Relaxed surfaces of Ti7C8V2Sn2 (P-3m1)

Miller indices refer to the conventional cell with roughly a = 3.1 Å, c = 26.9 Å. A slab's termination, or an adsorbate's site, needn't be the most stable one. Unless it was free, the lattice is the bulk crystal's, which may come from another functional.

A (01-17) slab (40 C, 10 Sn, 35 Ti and 10 V atoms), relaxed in r2SCAN with the first 23 atoms held:
95
Lattice="3.0625 0 0 -1.5312 32.8269 0 0 0 24.1519" pbc="T T F"
C 0 6.103 10.121
Ti 1.531 7.493 10.24
Ti 1.531 17.834 11.725
Sn 1.531 11.427 11.83
C 0 19.224 11.843
V 1.531 20.728 11.884
C 0 22.172 11.965
Ti 1.531 23.703 11.988
C 0 25.234 12.01
Ti 1.531 26.763 12.033
Ti 0 0.064 12.119
C 1.531 1.593 12.142
C 0 28.296 12.054
Ti 1.531 29.827 12.076
C 0 31.358 12.098
Ti 0 3.124 12.164
C 1.531 4.655 12.186
V 0 6.099 12.268
C 1.531 7.603 12.308
Sn 0 15.4 12.322
Ti 0 8.993 12.427
Ti 0 19.334 13.912
C 1.531 20.724 14.031
Sn 1.531 8.2 7.088
Sn 0 12.423 7.439
Ti 1.531 15.051 7.367
C 0 16.379 7.422
C 0 19.247 7.598
C 0 22.279 7.622
V 1.531 17.894 7.739
Ti 1.531 20.79 7.733
C 0 25.324 7.658
C 0 28.377 7.7
Ti 1.531 23.8 7.752
Ti 1.531 26.845 7.788
Ti 1.531 29.9 7.834
C 0 31.442 7.753
Ti 0 0.118 7.904
C 1.531 1.693 7.867
C 1.531 4.532 7.946
Ti 0 5.879 8.046
V 0 3.056 8.115
Sn 0 9.905 9.316
Ti 0 16.328 9.569
C 1.531 17.775 9.685
V 0 19.263 9.767
C 1.531 20.712 9.793
Ti 0 22.234 9.84
C 1.531 23.754 9.818
Ti 0 25.28 9.872
C 1.531 26.806 9.86
Ti 0 28.33 9.915
C 1.531 29.863 9.904
C 0 0.086 9.962
C 0 3.138 10.025
Sn 1.531 13.78 9.966
Ti 0 31.378 9.966
Ti 1.531 1.591 10.059
V 1.531 4.628 10.143
V 0 22.199 14.009
C 1.531 23.689 14.127
Ti 0 25.236 14.093
Sn 0 13.047 14.186
C 1.531 26.741 14.19
Ti 0 28.276 14.186
C 1.531 29.791 14.248
Ti 0 31.324 14.237
C 0 0.021 14.292
Ti 1.531 1.547 14.28
C 0 3.073 14.334
Ti 1.531 4.593 14.312
C 0 6.115 14.359
V 1.531 7.565 14.385
C 0 9.052 14.467
Ti 1.531 10.499 14.583
Sn 1.531 16.922 14.836
V 1.531 23.771 16.037
Ti 1.531 20.948 16.106
C 0 22.295 16.206
Ti 1.531 26.709 16.248
C 0 25.134 16.285
Ti 1.531 29.754 16.318
Ti 0 3.027 16.4
Ti 0 6.037 16.419
V 0 8.933 16.412
C 0 28.212 16.399
Ti 1.531 32.809 16.363
C 1.531 1.503 16.494
C 1.531 4.548 16.53
C 0 31.277 16.452
C 1.531 7.58 16.554
C 1.531 10.448 16.73
Sn 1.531 14.404 16.713
Ti 0 11.776 16.785
Sn 0 18.627 17.064
